Relaxed structures: Au3Lu on amorphous Al2O3

The learned potential PET-MAD made the oxide and the electrode by melting and quenching. DFT then relaxed the atoms toward forces of 0.1 eV/Å.

A periodic stack of oxide and electrode (Al58Au45Lu15O87), relaxed in r2SCAN:
205
Lattice="10.5 0 0 0 10.5 0 0 0 27.2205" pbc="T T T"
Al 6.313 7.585 0.189
O 7.825 8.637 0.155
Al 10.258 3.496 0.41
O 2.149 6.024 0.541
Al 0.525 6.505 0.694
O 7.149 6.127 0.848
O 9.406 2.015 1.062
O 1.561 3.328 1.108
O 4.737 1.885 1.218
O 4.391 4.752 1.194
O 6.898 3.572 1.283
O 2.68 9.598 1.333
Al 5.22 0.114 1.428
Al 7.625 1.931 1.359
O 10.17 5.074 1.412
Al 10.225 0.459 1.501
O 6.967 0.27 1.557
O 5.83 8.492 1.745
Al 5.267 3.402 1.938
Al 3.015 5.552 1.946
Al 7.699 9.186 1.891
O 0.515 7.78 1.968
O 1.151 1.099 2.259
Al 2.091 8.376 2.417
O 9.31 9.796 2.538
Al 7.33 6.088 2.627
O 3.338 7.184 2.674
Al 1.643 2.878 2.814
Al 2.663 0.358 2.872
O 8.115 7.662 2.859
O 4.447 10.49 3.014
Al 4.981 7.647 3.099
O 7.836 2.047 3.181
Al 9.939 4.841 3.157
Al 9.793 8.043 3.303
O 2.421 4.656 3.37
O 8.213 4.773 3.366
O 5.774 6.116 3.424
O 5.619 3.474 3.656
O 2.773 1.925 3.793
O 0.186 3.356 3.754
O 1.906 9.494 3.819
O 10.285 6.334 3.921
Al 7.422 3.45 4.3
Al 8.332 0.953 4.494
O 5.053 8.524 4.606
Al 5.278 10.298 4.592
O 6.97 10.463 4.718
Al 5.144 4.742 4.829
O 10.109 0.646 4.869
O 10.258 8.425 5.04
Al 10.364 2.386 5.23
Al 2.585 5.064 5.183
Al 0.779 9.838 5.21
O 4.019 6.127 5.339
O 8.614 2.58 5.416
Al 3.099 2.118 5.525
O 3.728 3.747 5.591
O 6.7 4.549 5.637
O 4.099 0.6 5.672
Al 10.385 6.712 5.657
Al 4.883 7.488 6.024
O 1.209 5.574 6.106
O 1.359 2.369 6.18
O 9.133 5.851 6.528
O 1.74 10.173 6.644
Al 7.431 5.561 6.936
O 6.337 6.973 6.856
Al 3.496 10.156 7.137
O 4.315 8.615 7.214
Au 6.683 0.519 8.137
Lu 1.191 1.335 8.159
Lu 0.085 5.209 8.151
Au 0.761 7.947 8.27
Au 4.01 1.598 8.573
Lu 6.121 8.342 8.581
Au 7.473 3.699 8.694
Au 8.892 9.252 8.965
Au 9.059 1.536 9.125
Au 4.814 4.154 9.351
Au 2.74 6.346 9.648
Au 8.262 6.328 9.591
Au 2.028 3.615 9.725
Au 2.658 9.138 10.095
Au 6.056 1.785 10.536
Au 0.428 0.165 10.73
Au 5.65 6.548 10.759
Lu 0.056 7.731 11.046
Au 10.214 4.826 11.055
Au 5.258 9.533 11.062
Lu 3.233 1.184 11.501
Lu 7.18 4.224 11.557
Au 7.715 8.276 11.593
Au 9.598 2.194 11.903
Au 3.979 4.718 12.018
Lu 3.525 7.54 12.423
Au 1.614 3.426 12.521
Lu 7.487 0.496 12.665
Au 1.708 9.744 13.086
Au 5.376 2.428 13.278
Au 8.786 6.02 13.326
Au 1.054 6.787 13.628
Au 9.534 8.886 13.663
Au 4.637 9.922 13.813
Au 8.193 3.098 14.131
Au 6.176 5.048 14.285
Au 2.914 1.548 14.439
Lu 6.803 7.962 14.455
Lu 0.033 1.21 14.645
Lu 3.334 4.419 14.796
Au 0.482 4.117 15.034
Au 4.062 7.184 15.157
Au 7.929 0.144 15.452
Lu 2.598 9.488 15.968
Lu 6.205 2.334 16.178
Lu 8.627 5.386 16.229
Au 1.064 6.544 16.435
Au 10.357 9.209 16.374
Au 5.545 9.744 16.534
Au 9.088 2.529 16.784
Au 6.009 6.246 16.959
Au 7.96 8.144 17.034
Au 3.55 1.542 17.264
Au 0.843 1.085 17.483
Au 4.347 4.123 17.48
Lu 1.494 3.933 18.038
Au 3.356 6.702 17.973
Au 7.182 4.039 18.299
Au 3.616 9.67 18.543
Au 9.926 5.842 18.69
O 2.553 4.056 19.942
Al 3.062 5.762 20.25
O 4.048 8.676 20.51
Al 9.024 4.437 20.661
O 7.103 10.137 20.672
O 8.586 2.575 20.785
O 7.353 4.969 20.761
O 9.714 8.29 20.829
O 6.561 7.706 21.041
O 0.249 3.688 21.073
O 1.925 6.936 21.129
Al 5.572 9.244 21.114
Al 8.092 8.665 21.156
Al 7.522 1.273 21.354
O 1.102 1.435 21.371
Al 2.021 3.107 21.365
O 4.425 5.656 21.422
Al 6.193 6.008 21.448
Al 0.223 7.213 21.713
Al 10.007 2.085 21.78
O 9.801 5.723 21.949
Al 3.09 8.14 21.863
O 6.183 1.85 22.199
O 8.982 0.664 22.335
O 3.23 1.993 22.351
O 2.09 9.413 22.531
Al 2.059 0.678 22.61
O 4.996 9.836 22.631
O 2.14 4.491 22.671
Al 0.341 4.554 22.831
O 7.981 8.689 22.952
Al 4.798 2.236 23.089
Al 3.637 5.348 23.236
O 10.249 2.945 23.326
O 6.58 6.04 23.303
O 3.636 7.24 23.283
O 4.883 3.965 23.505
O 0.51 7.55 23.552
Al 8.741 10.117 23.695
Al 7.084 7.588 24.01
Al 1.295 9.099 24.141
O 1.296 0.47 24.208
Al 6.408 4.496 24.201
Al 5.6 10.137 24.195
O 7.691 3.314 24.347
O 7.271 0.115 24.54
O 10.288 5.058 24.507
O 4.923 1.273 24.669
Al 10.014 6.715 24.805
O 5.667 8.408 24.784
O 9.967 9.489 24.828
Al 9.59 3.403 24.931
O 3.57 5.681 25.061
Al 4.003 7.473 25.074
Al 7.554 1.734 25.178
O 8.372 7.316 25.158
O 9.275 1.548 25.278
O 2.656 8.781 25.456
Al 0.34 0.828 25.717
O 6.082 4.778 25.944
O 0.605 2.933 26.077
O 3.803 3.206 26.34
Al 9.31 8.736 26.384
Al 4.939 1.75 26.486
Al 4.354 5.091 26.537
O 10.44 7.306 26.48
O 2.047 0.932 26.607
O 8.904 4.081 26.579
O 6.724 1.885 26.685
O 4.797 7.012 26.738
Al 2.203 2.684 26.801
Al 2.93 9.928 26.827
O 4.638 10.422 26.938
O 10.251 10.169 27.139
Al 7.347 4.605 27.154

A periodic stack of oxide and electrode (Al58Au45Lu15O87), relaxed in r2SCAN:
205
Lattice="10.5 0 0 0 10.5 0 0 0 27.8768" pbc="T T T"
O 6.158 3.754 0.149
Al 2.85 6.066 0.142
O 8.965 4.751 0.282
Al 0.284 0.715 0.399
O 6.465 6.225 0.355
Al 5.711 2.062 0.474
O 2.861 4.347 0.47
O 3.956 1.634 0.623
O 0.99 6.244 0.836
O 1.675 10.062 0.761
Al 3.48 10.387 0.762
Al 1.072 8.088 0.896
Al 2.638 2.781 1
Al 7.34 4.848 1.068
Al 5.664 7.75 1.111
O 9.78 8.493 1.131
Al 10.119 5.426 1.481
O 4.057 6.795 1.462
O 4.868 9.607 1.558
O 10.187 1.389 1.94
O 6.205 1.653 2.123
O 7.923 9.99 2.327
O 8.921 6.425 2.382
O 1.91 7.971 2.514
O 0.197 4.201 2.614
O 6.606 7.793 2.583
Al 6.188 10.367 2.563
O 2.332 2.441 2.72
O 7.319 4.351 2.732
Al 8.509 8.269 2.778
Al 0.582 2.495 3.101
Al 3.232 6.748 3.082
Al 9.138 0.552 3.169
Al 6.637 2.874 3.504
O 2.66 5.144 3.734
O 9.881 9.389 3.716
Al 7.997 5.788 3.831
Al 0.835 8.384 3.795
O 7.973 1.675 4.003
O 4.908 3.124 4.081
Al 3.089 3.348 4.187
Al 0.703 5.065 4.206
O 5.839 9.799 4.167
O 0.003 1.269 4.383
O 4.056 7.701 4.39
Al 6.06 7.851 4.367
O 8.125 7.602 4.497
O 6.278 6 4.621
O 0.788 6.827 4.593
O 9.366 5.009 4.684
O 1.21 3.416 4.832
O 1.582 9.367 5.018
O 6.99 3.475 5.413
Al 3.091 8.604 5.629
Al 10.464 10.091 5.613
Al 7.96 1.89 5.817
O 3.395 2.311 5.822
Al 0.346 2.252 5.864
Al 5.173 2.736 5.887
Al 5.685 10.089 5.909
Al 6.451 5.081 6.092
O 6.424 8.463 6.137
O 6.23 1.254 6.171
O 3.906 10.062 6.173
O 8.996 0.443 6.354
Al 9.306 4.798 6.447
Al 0.668 7.115 6.408
Al 8.123 7.812 6.397
O 9.923 8.422 6.361
O 9.368 2.989 6.497
O 1.089 0.899 6.753
O 7.901 5.899 6.788
O 0.299 5.512 6.882
O 2.325 7.584 6.867
Al 2.958 0.954 6.97
O 5.162 4.241 6.953
Lu 9.524 0.46 8.524
Au 7.699 8.758 8.944
Au 4.293 1.207 9.042
Lu 2.608 7.452 9.005
Au 4.965 8.997 8.978
Lu 4.81 3.969 9.061
Au 6.993 1.728 9.446
Au 10.394 8.222 9.572
Au 2.167 10.109 9.742
Au 9.295 3.12 9.918
Au 0.338 5.431 9.879
Au 5.473 6.547 10.134
Lu 8.363 6.41 10.703
Au 2.931 5.23 10.751
Au 10.467 0.515 11.183
Au 6.623 4.182 11.237
Au 5.962 10.355 11.271
Au 3.853 2.579 11.547
Au 3.874 8.4 11.616
Lu 0.997 3.231 11.809
Au 8.511 9.068 12.092
Lu 8.041 1.497 12.316
Lu 1.126 8.616 12.355
Au 8.86 4.195 12.832
Lu 4.822 5.675 13.135
Au 1.719 5.789 13.247
Au 9.603 6.776 13.319
Au 1.461 0.874 13.527
Lu 4.259 0.354 13.594
Au 5.83 2.852 13.603
Au 6.137 8.549 13.563
Au 2.997 3.307 14.19
Au 3.371 7.868 14.327
Au 0.278 3.568 14.765
Au 6.846 0.576 15.004
Au 9.508 1.017 14.978
Au 6.92 6.32 15.147
Lu 8.686 8.703 15.27
Au 1.127 9.189 15.324
Lu 7.912 3.444 15.595
Au 5.019 4.367 15.863
Lu 2.301 5.658 16.102
Au 9.59 5.868 16.059
Au 4.467 1.179 16.336
Lu 1.639 1.547 16.391
Lu 5.162 8.554 16.449
Au 7.396 10.03 17.624
Au 0.504 4.015 17.701
Au 0.61 7.509 17.683
Au 10.222 10.223 17.741
Au 7.777 7.347 17.764
Au 3.257 3.444 17.967
Au 2.413 9.739 17.975
Au 8.749 2.018 18.068
Au 8.096 4.595 18.326
Au 3.395 7.137 18.28
Au 5.55 5.514 18.477
Au 4.821 10.433 18.849
Lu 5.937 2.746 19.135
Au 7.046 0.347 20.198
O 3.463 8.618 20.73
O 0.203 2.592 20.777
O 6.478 7.204 20.881
Al 6.032 5.277 21.071
O 5.834 3.378 21.183
O 1.783 5.214 21.164
O 0.563 9.893 21.169
Al 10.405 1.052 21.418
Al 4.86 7.811 21.38
O 9.57 7.354 21.534
Al 2.112 9.188 21.626
O 8.832 0.285 21.663
O 4.479 5.989 21.661
Al 0.572 6.39 21.736
Al 0.916 3.754 21.787
Al 7.813 7.121 21.988
Al 9.545 9.156 22.131
Al 3.305 4.851 22.334
O 1.642 7.617 22.409
O 7.26 5.545 22.603
O 6.685 0.828 22.659
O 2.351 3.286 22.657
O 5.193 8.972 22.702
Al 5.77 2.401 22.813
O 0.024 5.013 22.858
O 7.913 8.607 22.91
O 2.408 10.224 23.065
O 10.27 1.453 23.24
Al 8.365 1.357 23.287
O 4.614 3.819 23.434
O 4.41 1.284 23.596
O 7.419 2.952 23.586
Al 6.707 9.759 23.551
O 10.339 9.346 23.697
Al 4.111 9.94 23.768
O 3.031 5.723 23.929
Al 3.201 2.475 23.994
Al 2.253 7.26 24.014
Al 0.953 0.277 24.112
Al 7.347 4.624 24.134
Al 10.47 5.343 24.578
O 8.059 0.322 24.738
O 3.244 8.489 24.744
O 0.684 6.945 24.841
O 1.812 1.642 24.9
Al 4.199 4.85 24.98
O 5.602 9.761 24.96
O 8.783 5.109 25.104
Al 10.319 8.506 25.226
O 6.03 4.932 25.345
O 3.28 3.438 25.563
O 1.064 9.721 25.767
O 0.502 4.214 25.884
Al 1.696 2.901 26.146
Al 8.124 1.037 26.342
O 9.071 8.105 26.28
Al 2.597 9.01 26.287
O 8.72 2.592 26.404
Al 9.303 4.132 26.533
O 4.06 5.83 26.601
Al 5.706 9.893 26.673
O 3.944 9.891 27.001
O 6.448 0.974 27.126
Al 5.632 5.215 27.056
O 2.259 7.753 27.429
O 9.249 0.142 27.454
O 1.319 2.131 27.734
O 6.723 8.812 27.711
Al 8.617 8.934 27.699

A periodic stack of oxide and electrode (Al58Au45Lu15O87), relaxed in r2SCAN:
205
Lattice="10.5 0 0 0 10.5 0 0 0 27.4861" pbc="T T T"
O 7.225 4.041 0.149
O 0.071 7.369 0.064
O 6.327 10.361 0.132
Al 6.211 8.637 0.259
Al 5.534 4.062 0.371
O 0.79 1.646 0.482
Al 0.979 3.417 0.748
O 7.916 8.14 0.696
Al 2.856 5.29 0.863
Al 6.191 1.286 1.043
O 4.729 8.347 1.112
O 0.838 9.576 1.067
Al 8.299 3.561 1.406
O 2.614 3.634 1.541
O 10.037 3.91 1.641
O 7.825 1.805 1.731
O 2.093 6.582 1.794
Al 0.714 7.833 1.806
Al 1.201 0.59 1.91
O 5.185 4.135 2.147
O 5.15 1.47 2.485
O 9.692 6.925 2.525
Al 8.098 7.767 2.518
O 2.723 1.051 2.635
Al 3.819 2.825 2.593
O 6.481 6.954 2.56
O 7.972 4.684 2.732
Al 4.892 7.786 2.714
Al 8.58 0.741 2.974
O 10.366 0.788 3.023
Al 6.317 5.226 3.021
O 8.069 9.52 3.071
Al 9.755 5.181 3.189
Al 4.155 0.327 3.402
O 4.051 6.513 3.575
O 1.376 8.146 3.601
O 1.016 5.093 3.694
Al 2.216 6.505 3.676
O 4.699 9.191 3.816
O 3.39 3.407 4.256
O 8.525 1.347 4.649
O 6.162 5.35 4.749
O 8.016 7.455 4.698
Al 10.463 0.938 4.842
Al 1.78 4.013 4.92
Al 8.148 9.176 4.896
O 4.219 0.995 5.005
O 0.5 2.649 5.003
O 9.154 4.91 4.988
Al 0.799 8.857 5.179
O 9.768 9.735 5.221
O 1.539 0.022 5.441
O 2.685 5.859 5.41
Al 4.537 5.957 5.426
Al 7.728 5.904 5.485
Al 4.395 2.727 5.643
Al 5.195 9.158 5.598
O 6.766 9.997 5.584
O 6.19 2.662 5.933
Al 9.928 3.68 6.041
Al 7.499 1.435 6.162
O 5.083 7.472 6.212
O 0.706 7.556 6.238
Al 3.008 0.54 6.299
O 4.538 4.429 6.582
O 0.983 4.48 6.562
O 3.076 2.249 6.801
Al 1.538 6.208 6.822
O 4 9.679 6.811
O 8.883 2.598 6.939
O 7.367 5.332 7.125
Al 6.197 3.969 7.211
Au 6.653 0.581 8.388
Lu 2.879 3.78 8.366
Lu 4.618 8.261 8.416
Au 7.689 8.568 8.97
Lu 8.879 2.214 9.086
Au 2.282 6.637 9.077
Lu 7.633 5.724 9.27
Au 3.923 1.039 9.447
Au 6.159 3.179 9.549
Au 10.149 7.269 9.543
Au 2.147 9.473 9.55
Au 1.241 1.848 9.789
Au 0.066 4.462 9.825
Au 9.935 10.164 9.817
Au 4.673 5.576 9.971
Au 5.758 9.877 10.694
Au 3.621 3.191 11.185
Au 6.365 7.264 11.289
Au 8.368 3.996 11.624
Au 1.651 8.023 11.857
Au 2.13 5.375 12.003
Au 8.546 8.966 12.027
Au 8.639 1.282 12.183
Au 5.951 1.878 12.171
Lu 3.36 0.206 12.284
Lu 0.722 2.848 12.545
Lu 9.787 6.376 12.452
Lu 5.778 4.734 12.697
Au 0.434 10.386 12.7
Au 4.136 7.769 12.958
Au 6.121 9.903 13.439
Au 3.355 3.019 13.889
Au 7.309 7.158 13.886
Au 8.321 4.395 14.549
Au 1.063 5.011 14.633
Au 2.069 0.601 14.849
Lu 1.88 8.159 14.903
Lu 7.669 1.503 14.972
Au 10.444 2.41 15.348
Au 3.71 5.858 15.318
Au 9.727 7.075 15.333
Au 5.603 3.625 15.43
Au 4.83 0.844 15.527
Au 5.12 8.271 15.604
Au 7.849 9.171 15.78
Lu 6.784 5.975 16.436
Lu 2.669 3.489 16.643
Au 9.059 0.472 17.407
Au 1.379 6.132 17.366
Au 0.455 8.866 17.449
Au 3.106 9.779 17.412
Au 6.795 2.381 17.68
Au 1.152 1.34 17.931
Lu 6.028 10.023 17.945
Lu 3.934 7.13 18.017
Lu 9.469 3.376 18.078
Au 4.913 4.458 18.32
Au 9.298 6.333 18.293
Au 4.029 1.758 18.369
Au 6.734 7.325 18.843
O 9.136 2.884 20.084
O 3.542 7.556 20.129
O 5.527 10.151 20.179
O 1.773 4.861 20.621
Al 2.274 6.47 20.721
O 0.756 7.44 20.826
Al 4.304 9.013 20.854
Al 6.439 0.827 21.15
Al 9.858 1.562 21.089
Al 9.43 6.659 21.136
O 2.765 9.983 21.061
O 1.093 2.089 21.233
O 6.449 2.66 21.219
O 8.108 5.341 21.236
Al 1.204 9.104 21.239
O 10.461 10.308 21.167
O 8.145 0.541 21.255
Al 8.141 3.512 21.44
O 3.513 2.602 21.52
O 8.54 8.079 21.583
Al 2.506 1.109 21.67
Al 1.938 3.567 21.654
Al 5.007 3.479 21.849
O 5.144 5.268 21.997
Al 8.968 9.669 21.962
O 9.312 2.571 22.545
Al 6.865 5.55 22.486
O 2.707 6.568 22.527
O 4.746 8.48 22.527
O 5.743 0.516 22.774
O 10.094 6.212 22.833
O 1.149 8.775 23.02
Al 4.451 6.704 23.054
O 7.4 4.048 23.217
Al 1.157 7.031 23.239
O 2.049 0.814 23.397
O 2.057 3.674 23.499
O 6.358 6.737 23.647
O 4.948 3.152 23.68
O 9.443 10.112 23.668
Al 5.194 9.641 23.966
Al 5.929 1.726 24.065
Al 8.618 3.09 24.081
Al 0.737 10.163 24.09
Al 1.702 2.187 24.497
Al 3.589 4.01 24.45
Al 9.703 5.853 24.551
O 6.946 9.328 24.632
O 7.639 1.659 24.697
O 4.071 5.714 24.66
O 0.849 6.464 24.913
O 9.492 4.224 25.027
Al 7.052 7.591 24.972
O 4.158 8.573 25.05
Al 8.31 10.474 24.985
O 4.941 0.691 25.072
O 0.45 1.242 25.276
O 8.711 7.172 25.431
O 3.043 2.711 25.602
O 1.22 9.362 25.63
Al 4.374 6.745 26.125
Al 2.879 9.07 26.175
Al 4.025 1.392 26.395
O 6.03 7.386 26.399
O 9.274 9.933 26.431
Al 1.23 6.51 26.589
O 2.785 7.335 26.734
Al 0.577 0.16 26.801
O 2.964 0.145 26.945
Al 9.162 8.19 26.932
O 1.479 4.872 27.224
O 4.358 5.308 27.351
O 5.103 2.353 27.468

A periodic stack of oxide and electrode (Al58Au45Lu15O87), relaxed in r2SCAN:
205
Lattice="10.5 0 0 0 10.5 0 0 0 28.1087" pbc="T T T"
O 7.923 10.104 0.057
O 4.764 3.234 0.337
O 5.687 7.991 0.324
O 4.995 0.333 0.441
Al 3.882 1.749 0.521
Al 9.381 5.805 0.461
Al 2.248 6 0.543
Al 4.223 9.066 0.651
Al 9.738 10.024 0.742
Al 6.423 3.731 0.84
O 8.771 4.071 0.768
Al 6.704 0.473 0.949
O 10.026 1.295 0.909
O 1.151 9.843 0.873
O 7.217 2.149 0.992
O 0.542 5.638 1.033
O 8.241 6.897 1.005
O 2.926 7.549 1.088
Al 1.341 1.076 1.411
Al 6.683 7.012 1.618
O 5.899 5.292 1.723
Al 9.051 2.556 1.789
O 3.043 1.806 2.091
O 2.668 5.033 2.137
O 9.368 9.46 2.335
O 3.964 9.428 2.406
O 0.401 2.972 2.515
Al 0.914 4.7 2.574
O 6.695 10.264 2.583
Al 4.35 5.235 2.7
Al 3.059 7.946 2.794
O 1.013 0.487 3.199
O 6.982 7.771 3.241
O 8.213 2.493 3.316
O 4.373 6.871 3.339
Al 0.29 9.369 3.444
Al 8.012 9.347 3.519
Al 5.16 10.113 3.538
Al 3.755 2.416 3.601
O 1.519 8.056 3.612
O 5.147 1.357 3.915
O 4.636 3.958 3.881
Al 0.793 2.025 4.032
O 0.059 5.178 3.962
Al 6.962 1.81 4.293
Al 5.705 7.446 4.465
O 2.319 2.851 4.556
O 9.471 8.944 4.597
O 7.739 0.303 4.896
O 5.175 9.026 4.854
O 5.987 5.924 5.308
O 2.452 5.97 5.352
Al 1.556 7.447 5.398
O 10.455 1.55 5.464
O 6.602 2.933 5.64
Al 5.377 4.257 5.596
Al 10.168 5.216 5.635
Al 2.398 4.292 5.762
Al 9.033 0.639 6.048
O 1.665 9.069 5.995
O 10.473 6.91 6.103
Al 9.299 8.238 6.198
O 8.577 4.834 6.313
O 0.756 3.988 6.418
O 7.704 7.654 6.372
O 3.923 3.997 6.609
Al 7.252 6.038 6.623
O 9.674 9.784 7.043
O 8.829 2.074 7.146
Al 7.661 3.412 7.069
Al 0.161 2.458 7.177
Al 0.982 9.893 7.338
O 6.358 4.687 7.421
O 1.237 1.13 7.724
Au 4.348 9.982 8.516
Lu 4.613 4.421 8.653
Au 4.335 7.26 9.125
Au 5.577 1.752 9.211
Au 9.342 6.004 9.206
Au 1.871 8.587 9.202
Au 1.927 5.822 9.312
Au 0.264 3.568 9.617
Lu 2.19 1.079 9.652
Au 7.953 3.111 9.825
Au 7.043 7.583 9.829
Au 7.573 10.457 10.214
Lu 9.858 8.551 10.503
Au 2.926 3.62 10.794
Au 10.071 0.979 10.917
Lu 4.999 9.487 11.202
Au 5.2 5.691 11.459
Lu 8.089 5.553 11.74
Au 0.416 5.92 11.775
Au 1.66 9.748 11.811
Lu 5.697 2.89 11.883
Au 7.553 8.388 12.506
Au 3.346 1.404 12.582
Au 8.539 2.593 12.562
Au 0.877 3.114 12.824
Au 3.45 7.869 12.806
Au 2.902 5.141 13.114
Au 6.551 0.45 13.197
Au 10.331 8.111 13.507
Au 7.192 4.342 14.206
Lu 5.394 6.55 14.38
Au 1.349 10.302 14.521
Au 8.986 0.246 14.577
Lu 0.384 5.426 14.656
Lu 4.168 10.03 14.742
Au 4.909 2.48 14.797
Au 9.757 2.824 15.179
Au 8.417 6.75 15.233
Lu 2.118 2.305 15.481
Au 6.815 9.01 15.452
Au 3.143 4.947 15.819
Au 3.164 7.713 15.999
Lu 7.134 1.526 16.383
Lu 10.206 8.962 16.379
Au 5.839 4.512 16.578
Au 4.393 0.927 17.436
Au 0.924 4.229 17.47
Lu 5.342 8.548 17.801
Lu 8.445 5.413 17.916
Au 9.212 2.59 18.118
Au 0.604 6.881 18.093
Au 2.23 9.445 18.055
Au 1.672 1.647 18.253
Au 8.302 8.289 18.394
Au 10.007 10.48 18.733
Lu 3.614 3.884 18.779
Au 7.007 0.245 18.889
Au 6.508 3.015 18.917
Au 5.707 5.833 18.971
Au 3.211 6.929 18.955
O 9.006 5.514 19.917
Al 9.839 7.083 20.516
O 3.438 3.795 20.913
Al 9.935 4.387 20.89
O 0.384 2.899 21.138
O 0.217 8.569 21.077
O 0.496 5.766 21.296
O 8.925 0.533 21.515
O 8.455 7.742 21.476
Al 4.796 4.871 21.711
O 6.354 5.877 21.733
Al 2.193 2.748 21.857
O 2.141 1.02 21.984
Al 9.541 2.042 22.029
O 8.639 3.718 21.987
Al 9.125 9.387 22.079
Al 1.826 5.674 22.443
O 3.606 6.062 22.39
Al 1.306 8.847 22.402
Al 7.11 7.36 22.603
Al 7.308 4.674 22.665
O 3.016 9.215 22.69
O 5.787 3.755 22.841
Al 3.387 0.558 23.127
O 1.703 4.019 23.087
O 5.497 8.067 23.107
Al 3.769 7.673 23.221
O 1.506 7.208 23.316
O 7.731 9.101 23.326
O 0.044 9.689 23.298
O 5.196 0.494 23.358
O 3.6 2.456 23.387
O 9.74 2.105 23.809
O 7.785 6.034 23.818
Al 6.141 9.59 23.861
Al 5.346 2.399 24.003
Al 2.85 3.663 24.557
O 6.889 1.983 24.738
O 10.283 5.19 24.701
Al 10.483 3.424 24.805
O 3.2 0.42 25.027
Al 8.498 1.56 25.027
O 2.47 5.408 24.998
Al 0.983 6.528 24.993
O 3.456 7.877 24.983
Al 10.28 9.475 24.967
O 10.085 7.706 25.103
Al 8.823 6.426 25.261
O 1.514 2.7 25.396
O 4.436 3.455 25.459
O 8.839 10.362 25.552
O 5.622 9.225 25.654
Al 3.851 9.442 25.688
Al 1.963 1.132 26.112
O 9.219 2.853 26.077
Al 3.313 6.458 26.139
O 1.028 10.103 26.056
O 5.112 6.227 26.24
O 7.681 7.676 26.173
Al 6.003 7.67 26.618
O 9.067 5.548 26.836
O 1.652 7.126 26.784
Al 8.429 9.125 26.818
Al 4.863 4.408 26.898
Al 8.371 3.959 27.094
O 6.66 4.226 27.241
O 3.235 9.232 27.302
Al 1.354 8.881 27.45
O 3.318 5.235 27.513
O 9.977 8.763 27.572
O 2.334 1.489 27.816
